Relaxed structures from a DFT study of Co(iPr-dad) adsorbed on Si-terminated CoSi2(111)

They can include metastable forms and reference structures, such as a clean host or a free molecule. Learned potentials proposed many of the starting structures, and made any amorphous part.

A slab (C8Co49H16N2Si96), relaxed in rev-vdW-DF2 with the first 72 atoms held:
171
Lattice="13.1029 0 0 -6.5515 11.3475 0 0 0 27.5" pbc="T T F"
Si 4.368 0 6
Si 10.919 0 6
Si 1.092 1.891 6
Si 7.643 1.891 6
Si -2.184 3.783 6
Si 4.368 3.783 6
Si 1.092 5.674 6
Si 7.643 5.674 6
Si -2.184 7.565 6
Si 4.368 7.565 6
Si -5.46 9.456 6
Si 1.092 9.456 6
Co 2.184 0 6.772
Co 8.735 0 6.772
Co -1.092 1.891 6.772
Co 5.46 1.891 6.772
Co 2.184 3.783 6.772
Co 8.735 3.783 6.772
Co -1.092 5.674 6.772
Co 5.459 5.674 6.772
Co -4.368 7.565 6.772
Co 2.184 7.565 6.772
Co -1.092 9.456 6.772
Co 5.459 9.456 6.772
Si 0 0 7.544
Si 6.551 0 7.544
Si 3.276 1.891 7.544
Si 9.827 1.891 7.544
Si 0 3.783 7.544
Si 6.551 3.783 7.544
Si -3.276 5.674 7.544
Si 3.276 5.674 7.544
Si 0 7.565 7.544
Si 6.551 7.565 7.544
Si -3.276 9.456 7.544
Si 3.276 9.456 7.544
Si 2.184 0 9.088
Si 8.735 0 9.088
Si -1.092 1.891 9.088
Si 5.46 1.891 9.088
Si 2.184 3.783 9.088
Si 8.735 3.783 9.088
Si -1.092 5.674 9.088
Si 5.459 5.674 9.088
Si -4.368 7.565 9.088
Si 2.184 7.565 9.088
Si -1.092 9.456 9.088
Si 5.459 9.456 9.088
Co 0 0 9.861
Co 6.551 0 9.861
Co 3.276 1.891 9.861
Co 9.827 1.891 9.861
Co 0 3.783 9.861
Co 6.551 3.783 9.861
Co -3.276 5.674 9.861
Co 3.276 5.674 9.861
Co 0 7.565 9.861
Co 6.551 7.565 9.861
Co -3.276 9.456 9.861
Co 3.276 9.456 9.861
Si 4.368 0 10.633
Si 10.919 0 10.633
Si 1.092 1.891 10.633
Si 7.643 1.891 10.633
Si -2.184 3.783 10.633
Si 4.368 3.783 10.633
Si 1.092 5.674 10.633
Si 7.643 5.674 10.633
Si -2.184 7.565 10.633
Si 4.368 7.565 10.633
Si -5.46 9.456 10.633
Si 1.092 9.456 10.633
Si 13.099 -0.001 12.171
Si 3.273 1.886 12.187
Si 9.825 1.894 12.187
Si -0.002 3.774 12.187
Si 6.549 3.781 12.186
Si 3.271 5.663 12.185
Si 9.825 5.669 12.19
Si -0.008 7.562 12.19
Si 6.546 7.555 12.172
Si -3.271 9.453 12.174
Si 3.269 9.452 12.188
Si -0.007 11.344 12.19
Co 10.914 0.003 12.937
Co 1.092 1.883 12.946
Co 7.64 1.889 12.942
Co 4.368 3.778 12.942
Co 10.92 3.779 12.943
Co 1.087 5.668 12.942
Co 7.641 5.673 12.946
Co -2.193 7.566 12.946
Co 4.362 7.553 12.937
Co -5.452 9.452 12.916
Co 1.086 9.453 12.941
Co -2.191 11.34 12.945
Si 2.181 0.003 13.731
Si -1.087 1.882 13.725
Si 5.454 1.884 13.72
Si 2.182 3.779 13.721
Si 8.734 3.781 13.721
Si -1.099 5.675 13.719
Si 5.463 5.676 13.728
Si 2.176 7.563 13.719
Si 8.731 7.555 13.73
Si -1.1 9.453 13.732
Si 5.453 9.452 13.674
Si 2.177 11.343 13.719
Si 7.634 9.45 15.156
Si 10.911 0.006 15.255
Si 1.098 1.887 15.269
Si 7.64 1.887 15.261
Si -2.179 3.775 15.257
Si 4.371 3.785 15.255
Si 1.089 5.674 15.26
Si 7.649 5.667 15.269
Si -2.216 7.565 15.263
Si 4.359 7.557 15.254
Si 1.072 9.454 15.258
Si -2.216 11.34 15.263
Co 5.465 9.454 15.944
Co -1.079 1.884 16.039
Co 5.449 1.88 16.016
Co 2.191 3.788 16.021
Co 8.743 3.768 16.021
Co -1.1 5.678 16.018
Co 5.47 5.673 16.041
Co 2.175 7.568 16.021
Co 8.684 7.58 16.041
Co -1.122 9.451 16.045
Co -4.418 11.317 16.041
Co 2.175 11.339 16.022
Si 3.267 1.881 16.666
Si 9.828 1.877 16.714
Si 0.003 3.792 16.706
Si 6.555 3.764 16.708
Si 3.274 5.682 16.713
Si 9.823 5.674 16.668
Si -0.005 7.564 16.704
Si 3.288 9.453 16.662
Si -0.006 11.341 16.703
Si -3.231 9.449 16.837
Si 6.456 7.56 16.855
Si 6.456 11.345 16.856
Co -5.419 9.45 17.466
N 6.756 8.044 18.626
N 6.763 10.859 18.627
H 1.479 1.159 18.675
H 8.003 6.381 18.672
C 0.929 0.57 19.43
C 7.462 6.977 19.428
C 5.781 8.783 19.361
C 5.785 10.124 19.363
H -0.83 1.859 19.457
H 5.683 5.713 19.46
H -3.885 8.187 19.826
H -3.881 10.685 19.827
H 5.021 8.225 19.914
H 5.028 10.686 19.916
C -0.046 1.505 20.143
C 6.476 6.054 20.143
C 8.484 7.583 20.378
C -4.608 11.298 20.38
H 0.506 2.385 20.506
H 7.016 5.165 20.501
H 2.491 0.746 20.908
H 9.021 6.781 20.906
H -0.517 1.027 21.015
H 6.016 6.537 21.018
H 7.995 8.222 21.129
H -5.104 10.665 21.132

A slab (C8Co49H16N2Si96), relaxed in rev-vdW-DF2 with the first 72 atoms held:
171
Lattice="13.1029 0 0 -6.5515 11.3475 0 0 0 27.5" pbc="T T F"
Si 4.368 0 6
Si 10.919 0 6
Si 1.092 1.891 6
Si 7.643 1.891 6
Si -2.184 3.783 6
Si 4.368 3.783 6
Si 1.092 5.674 6
Si 7.643 5.674 6
Si -2.184 7.565 6
Si 4.368 7.565 6
Si -5.46 9.456 6
Si 1.092 9.456 6
Co 2.184 0 6.772
Co 8.735 0 6.772
Co -1.092 1.891 6.772
Co 5.46 1.891 6.772
Co 2.184 3.783 6.772
Co 8.735 3.783 6.772
Co -1.092 5.674 6.772
Co 5.459 5.674 6.772
Co -4.368 7.565 6.772
Co 2.184 7.565 6.772
Co -1.092 9.456 6.772
Co 5.459 9.456 6.772
Si 0 0 7.544
Si 6.551 0 7.544
Si 3.276 1.891 7.544
Si 9.827 1.891 7.544
Si 0 3.783 7.544
Si 6.551 3.783 7.544
Si -3.276 5.674 7.544
Si 3.276 5.674 7.544
Si 0 7.565 7.544
Si 6.551 7.565 7.544
Si -3.276 9.456 7.544
Si 3.276 9.456 7.544
Si 2.184 0 9.088
Si 8.735 0 9.088
Si -1.092 1.891 9.088
Si 5.46 1.891 9.088
Si 2.184 3.783 9.088
Si 8.735 3.783 9.088
Si -1.092 5.674 9.088
Si 5.459 5.674 9.088
Si -4.368 7.565 9.088
Si 2.184 7.565 9.088
Si -1.092 9.456 9.088
Si 5.459 9.456 9.088
Co 0 0 9.861
Co 6.551 0 9.861
Co 3.276 1.891 9.861
Co 9.827 1.891 9.861
Co 0 3.783 9.861
Co 6.551 3.783 9.861
Co -3.276 5.674 9.861
Co 3.276 5.674 9.861
Co 0 7.565 9.861
Co 6.551 7.565 9.861
Co -3.276 9.456 9.861
Co 3.276 9.456 9.861
Si 4.368 0 10.633
Si 10.919 0 10.633
Si 1.092 1.891 10.633
Si 7.643 1.891 10.633
Si -2.184 3.783 10.633
Si 4.368 3.783 10.633
Si 1.092 5.674 10.633
Si 7.643 5.674 10.633
Si -2.184 7.565 10.633
Si 4.368 7.565 10.633
Si -5.46 9.456 10.633
Si 1.092 9.456 10.633
Si 6.524 0.002 12.193
Si 3.279 1.883 12.171
Si 9.827 1.893 12.184
Si 0.018 3.751 12.18
Si 6.55 3.784 12.183
Si -3.271 5.666 12.182
Si 3.273 5.672 12.181
Si 0.005 7.56 12.182
Si 6.567 7.589 12.189
Si -3.272 9.453 12.181
Si 3.274 9.459 12.181
Si 6.554 11.339 12.173
Co 10.924 0.003 12.934
Co 7.64 1.892 12.931
Co -2.171 3.777 12.932
Co 4.363 3.779 12.932
Co 1.09 5.662 12.929
Co 7.646 5.678 12.932
Co -2.178 7.557 12.919
Co 4.37 7.566 12.925
Co 1.088 9.46 12.933
Co 1.118 1.847 12.982
Co -5.436 9.485 12.989
Co -2.219 11.344 12.989
Si 8.727 0.003 13.706
Si 5.451 1.894 13.709
Si 12.008 1.888 13.711
Si 2.19 3.785 13.711
Si 8.744 3.782 13.71
Si -1.084 5.661 13.71
Si 5.464 5.681 13.702
Si -4.358 7.562 13.712
Si 2.18 7.559 13.705
Si -1.095 9.449 13.71
Si 5.462 9.464 13.699
Si -4.352 11.324 13.861
Si 10.883 0.018 15.237
Si 1.113 1.86 15.215
Si 7.651 1.901 15.241
Si -2.178 3.781 15.243
Si 4.369 3.813 15.236
Si 1.093 5.663 15.24
Si 7.64 5.664 15.244
Si -2.161 7.527 15.205
Si 4.355 7.559 15.229
Si 1.101 9.459 15.247
Si 4.352 0.014 15.319
Si -5.459 9.465 15.312
Co 8.723 0.011 16.015
Co -1.067 1.897 16.009
Co 5.47 1.914 16.001
Co 2.172 3.758 16.008
Co 8.744 3.783 16.016
Co -1.087 5.668 16.029
Co 5.458 5.684 16.005
Co 8.733 7.544 16.009
Co 2.176 7.559 16.008
Co 5.43 9.448 15.984
Co -1.077 9.45 16.005
Co -4.331 11.277 16.411
Si 3.275 5.677 16.646
Si -3.187 9.299 16.63
Si 6.549 0.006 16.688
Si 9.836 1.895 16.673
Si 6.56 3.803 16.697
Si -3.27 5.671 16.697
Si 0 7.563 16.694
Si 6.544 7.565 16.684
Si 3.257 9.457 16.694
Si 6.409 11.311 16.734
Si 3.383 2.01 16.814
Si -0.043 3.859 16.816
Co 1.038 1.993 17.462
C 2.807 0.245 18.411
N 0.343 0.339 18.43
C -4.982 10.913 18.416
N 2.804 1.692 18.502
H -5.044 9.852 18.688
H -2.824 11.073 18.704
H 3.685 4.287 19.118
H 11.574 0.717 19.185
H 5.408 9.575 19.266
H 5.366 2.371 19.353
H 1.975 4.031 19.546
C 12.516 0.311 19.598
C 3.241 2.276 19.806
C 3.009 3.778 19.824
C 4.7 1.937 20.114
C 5.717 10.234 20.09
H 4.884 0.854 20.15
H 0.079 2.243 20.338
H 2.596 1.805 20.568
H 6.617 9.811 20.565
C -0.112 1.228 20.717
H 3.214 4.17 20.831
H 4.916 10.241 20.844
H 4.973 2.353 21.095
H 0.808 0.839 21.181
H 12.223 1.289 21.502

A slab (C8Co49H16N2Si96), relaxed in rev-vdW-DF2 with the first 72 atoms held:
171
Lattice="13.1029 0 0 -6.5515 11.3475 0 0 0 27.5" pbc="T T F"
Si 4.368 0 6
Si 10.919 0 6
Si 1.092 1.891 6
Si 7.643 1.891 6
Si -2.184 3.783 6
Si 4.368 3.783 6
Si 1.092 5.674 6
Si 7.643 5.674 6
Si -2.184 7.565 6
Si 4.368 7.565 6
Si -5.46 9.456 6
Si 1.092 9.456 6
Co 2.184 0 6.772
Co 8.735 0 6.772
Co -1.092 1.891 6.772
Co 5.46 1.891 6.772
Co 2.184 3.783 6.772
Co 8.735 3.783 6.772
Co -1.092 5.674 6.772
Co 5.459 5.674 6.772
Co -4.368 7.565 6.772
Co 2.184 7.565 6.772
Co -1.092 9.456 6.772
Co 5.459 9.456 6.772
Si 0 0 7.544
Si 6.551 0 7.544
Si 3.276 1.891 7.544
Si 9.827 1.891 7.544
Si 0 3.783 7.544
Si 6.551 3.783 7.544
Si -3.276 5.674 7.544
Si 3.276 5.674 7.544
Si 0 7.565 7.544
Si 6.551 7.565 7.544
Si -3.276 9.456 7.544
Si 3.276 9.456 7.544
Si 2.184 0 9.088
Si 8.735 0 9.088
Si -1.092 1.891 9.088
Si 5.46 1.891 9.088
Si 2.184 3.783 9.088
Si 8.735 3.783 9.088
Si -1.092 5.674 9.088
Si 5.459 5.674 9.088
Si -4.368 7.565 9.088
Si 2.184 7.565 9.088
Si -1.092 9.456 9.088
Si 5.459 9.456 9.088
Co 0 0 9.861
Co 6.551 0 9.861
Co 3.276 1.891 9.861
Co 9.827 1.891 9.861
Co 0 3.783 9.861
Co 6.551 3.783 9.861
Co -3.276 5.674 9.861
Co 3.276 5.674 9.861
Co 0 7.565 9.861
Co 6.551 7.565 9.861
Co -3.276 9.456 9.861
Co 3.276 9.456 9.861
Si 4.368 0 10.633
Si 10.919 0 10.633
Si 1.092 1.891 10.633
Si 7.643 1.891 10.633
Si -2.184 3.783 10.633
Si 4.368 3.783 10.633
Si 1.092 5.674 10.633
Si 7.643 5.674 10.633
Si -2.184 7.565 10.633
Si 4.368 7.565 10.633
Si -5.46 9.456 10.633
Si 1.092 9.456 10.633
Si 6.549 0.002 12.182
Si 3.247 1.893 12.192
Si 9.829 1.882 12.173
Si 0.003 3.775 12.172
Si 6.55 3.783 12.185
Si -3.258 5.643 12.18
Si 3.273 5.676 12.182
Si -0.002 7.566 12.181
Si 6.555 7.557 12.182
Si -3.271 9.45 12.182
Si 3.29 9.482 12.19
Si -6.549 11.344 12.181
Co 4.363 0.002 12.931
Co 7.648 1.891 12.933
Co 4.362 3.784 12.929
Co 1.086 5.672 12.932
Co 7.656 5.667 12.932
Co -2.185 7.553 12.931
Co 4.368 7.57 12.931
Co -5.454 9.447 12.918
Co 1.094 9.46 12.929
Co 10.941 0.03 12.989
Co 1.056 1.888 12.986
Co -2.159 3.738 12.98
Si 8.739 0.009 13.713
Si 5.45 1.893 13.703
Si 2.173 3.786 13.709
Si 8.732 3.777 13.71
Si -1.087 5.675 13.712
Si 5.467 5.674 13.707
Si -4.36 7.551 13.711
Si 2.187 7.574 13.704
Si -1.095 9.451 13.708
Si 5.467 9.455 13.711
Si -4.372 11.341 13.708
Si -1.078 1.869 13.861
Si 4.376 0.001 15.245
Si 7.61 1.904 15.236
Si 10.938 3.747 15.215
Si 4.371 3.792 15.235
Si 1.092 5.707 15.236
Si 7.65 5.67 15.242
Si -2.185 7.555 15.243
Si 4.361 7.557 15.243
Si -5.437 9.416 15.204
Si 1.081 9.456 15.235
Si 10.912 0.019 15.314
Si 1.078 1.908 15.313
Co 5.445 1.9 16.008
Co 2.194 3.806 16.002
Co 8.76 3.78 16.008
Co -1.11 5.648 16.01
Co 5.466 5.677 16.011
Co 2.181 7.578 16.009
Co 8.737 7.558 16.032
Co -1.099 9.45 16.011
Co 5.454 9.438 16.005
Co -4.353 11.343 16.002
Co 2.155 11.346 16.007
Co -1.055 1.831 16.403
Si 6.55 3.786 16.647
Si 6.639 11.192 16.615
Si 6.527 0.004 16.702
Si 3.273 1.899 16.689
Si 3.283 5.695 16.699
Si -0.003 7.565 16.651
Si 6.553 7.564 16.697
Si -3.277 9.454 16.695
Si 3.269 9.458 16.692
Si 9.654 1.857 16.814
Si 0.113 3.918 16.817
Si 9.785 5.741 16.809
Co 10.863 3.866 17.467
C 11.456 1.439 18.372
C -0.423 2.151 18.373
N 10.23 2.203 18.495
N -0.481 3.595 18.498
H 11.419 0.378 18.647
H 0.518 1.66 18.649
H 7.548 2.67 19.144
H 0.204 6.216 19.199
H 8.498 0.308 19.508
H 8.569 4.095 19.465
H 1.999 4.401 19.456
H -1.494 5.847 19.59
C 9.55 2.183 19.823
C 8.324 3.08 19.81
C -0.129 4.166 19.83
C -0.451 5.651 19.881
C 9.186 0.756 20.241
H 1.581 2.829 20.182
C 1.337 3.901 20.18
H 10.067 0.105 20.33
H 10.289 2.592 20.539
H -0.775 3.634 20.555
H 7.902 3.142 20.823
H -0.288 6.029 20.9
H 8.689 0.778 21.221
H 1.554 4.296 21.183

A slab (C8Co49H16N2Si96), relaxed in rev-vdW-DF2 with the first 72 atoms held:
171
Lattice="13.1029 0 0 -6.5515 11.3475 0 0 0 27.5" pbc="T T F"
Si 4.368 0 6
Si 10.919 0 6
Si 1.092 1.891 6
Si 7.643 1.891 6
Si -2.184 3.783 6
Si 4.368 3.783 6
Si 1.092 5.674 6
Si 7.643 5.674 6
Si -2.184 7.565 6
Si 4.368 7.565 6
Si -5.46 9.456 6
Si 1.092 9.456 6
Co 2.184 0 6.772
Co 8.735 0 6.772
Co -1.092 1.891 6.772
Co 5.46 1.891 6.772
Co 2.184 3.783 6.772
Co 8.735 3.783 6.772
Co -1.092 5.674 6.772
Co 5.459 5.674 6.772
Co -4.368 7.565 6.772
Co 2.184 7.565 6.772
Co -1.092 9.456 6.772
Co 5.459 9.456 6.772
Si 0 0 7.544
Si 6.551 0 7.544
Si 3.276 1.891 7.544
Si 9.827 1.891 7.544
Si 0 3.783 7.544
Si 6.551 3.783 7.544
Si -3.276 5.674 7.544
Si 3.276 5.674 7.544
Si 0 7.565 7.544
Si 6.551 7.565 7.544
Si -3.276 9.456 7.544
Si 3.276 9.456 7.544
Si 2.184 0 9.088
Si 8.735 0 9.088
Si -1.092 1.891 9.088
Si 5.46 1.891 9.088
Si 2.184 3.783 9.088
Si 8.735 3.783 9.088
Si -1.092 5.674 9.088
Si 5.459 5.674 9.088
Si -4.368 7.565 9.088
Si 2.184 7.565 9.088
Si -1.092 9.456 9.088
Si 5.459 9.456 9.088
Co 0 0 9.861
Co 6.551 0 9.861
Co 3.276 1.891 9.861
Co 9.827 1.891 9.861
Co 0 3.783 9.861
Co 6.551 3.783 9.861
Co -3.276 5.674 9.861
Co 3.276 5.674 9.861
Co 0 7.565 9.861
Co 6.551 7.565 9.861
Co -3.276 9.456 9.861
Co 3.276 9.456 9.861
Si 4.368 0 10.633
Si 10.919 0 10.633
Si 1.092 1.891 10.633
Si 7.643 1.891 10.633
Si -2.184 3.783 10.633
Si 4.368 3.783 10.633
Si 1.092 5.674 10.633
Si 7.643 5.674 10.633
Si -2.184 7.565 10.633
Si 4.368 7.565 10.633
Si -5.46 9.456 10.633
Si 1.092 9.456 10.633
Si 6.546 0.002 12.182
Si 3.276 1.887 12.18
Si 9.84 1.869 12.192
Si 0.002 3.782 12.183
Si 6.552 3.782 12.182
Si -3.276 5.677 12.183
Si 3.288 5.698 12.189
Si -0.006 7.564 12.182
Si 6.542 7.564 12.172
Si -3.311 9.457 12.179
Si 3.273 9.457 12.18
Si 6.543 11.346 12.171
Co 1.093 1.885 12.933
Co 7.647 1.89 12.935
Co -2.184 3.783 12.929
Co 4.365 3.783 12.928
Co 1.094 5.676 12.934
Co 7.641 5.68 12.934
Co -2.193 7.574 12.93
Co 1.085 9.457 12.919
Co -2.191 11.34 12.929
Co 4.38 7.598 12.991
Co 7.593 9.456 12.984
Co 4.381 11.316 12.988
Si 2.186 0.007 13.709
Si -1.086 1.888 13.697
Si 5.456 1.885 13.709
Si 2.188 3.789 13.707
Si 8.739 3.778 13.706
Si -1.097 5.681 13.709
Si 5.463 5.678 13.7
Si 2.176 7.571 13.714
Si 8.736 7.559 13.708
Si -1.104 9.457 13.708
Si 2.177 11.342 13.712
Si 5.43 9.457 13.856
Si 1.122 1.909 15.237
Si 7.637 1.901 15.249
Si -2.184 3.799 15.237
Si 4.367 3.767 15.236
Si 1.085 5.664 15.247
Si 7.674 5.653 15.238
Si -2.186 7.567 15.24
Si 1.051 9.457 15.207
Si 7.608 9.456 15.215
Si -2.188 11.345 15.24
Si 4.372 7.572 15.315
Si 4.374 11.341 15.314
Co 8.719 0.01 16.01
Co -1.083 1.916 15.981
Co 5.456 1.883 16.014
Co 2.193 3.784 16.014
Co 8.747 3.778 16.014
Co 5.467 5.647 15.984
Co -1.094 5.681 16.016
Co -4.374 7.585 16.004
Co 2.166 7.553 16.013
Co -1.095 9.455 16.025
Co -4.374 11.322 16.005
Co 5.374 9.457 16.404
Si 3.095 9.455 16.646
Si 0.031 0.12 16.722
Si 3.275 1.884 16.671
Si 9.832 1.895 16.681
Si 0.007 3.794 16.697
Si 6.558 3.77 16.699
Si -3.275 5.681 16.671
Si 3.278 5.668 16.684
Si 6.58 7.446 16.715
Si -0.006 7.568 16.697
Si -0.005 11.345 16.695
Si -3.176 9.455 16.815
Co -5.317 9.453 17.458
N 6.67 8.021 18.428
N 6.671 10.884 18.432
C 5.421 8.749 18.466
C 5.422 10.155 18.466
H 4.515 8.2 18.748
H 4.516 10.704 18.749
H 1.174 1.209 19.009
H 7.692 6.315 18.973
H 11.826 1.73 19.237
H 5.238 5.859 19.263
C 0.502 0.496 19.521
C 7.054 7.047 19.504
C -0.707 1.262 20.053
C 5.838 6.314 20.064
H -4.358 8.231 20.173
H -4.409 10.614 20.232
H 11.725 0.606 20.63
C 7.889 7.688 20.6
C -5.265 11.172 20.636
H -0.361 2.059 20.727
H 6.179 5.509 20.732
H 5.198 6.988 20.655
H 7.289 8.385 21.202
H -5.903 10.483 21.209
H 1.665 0.589 21.331
H 8.273 6.907 21.273
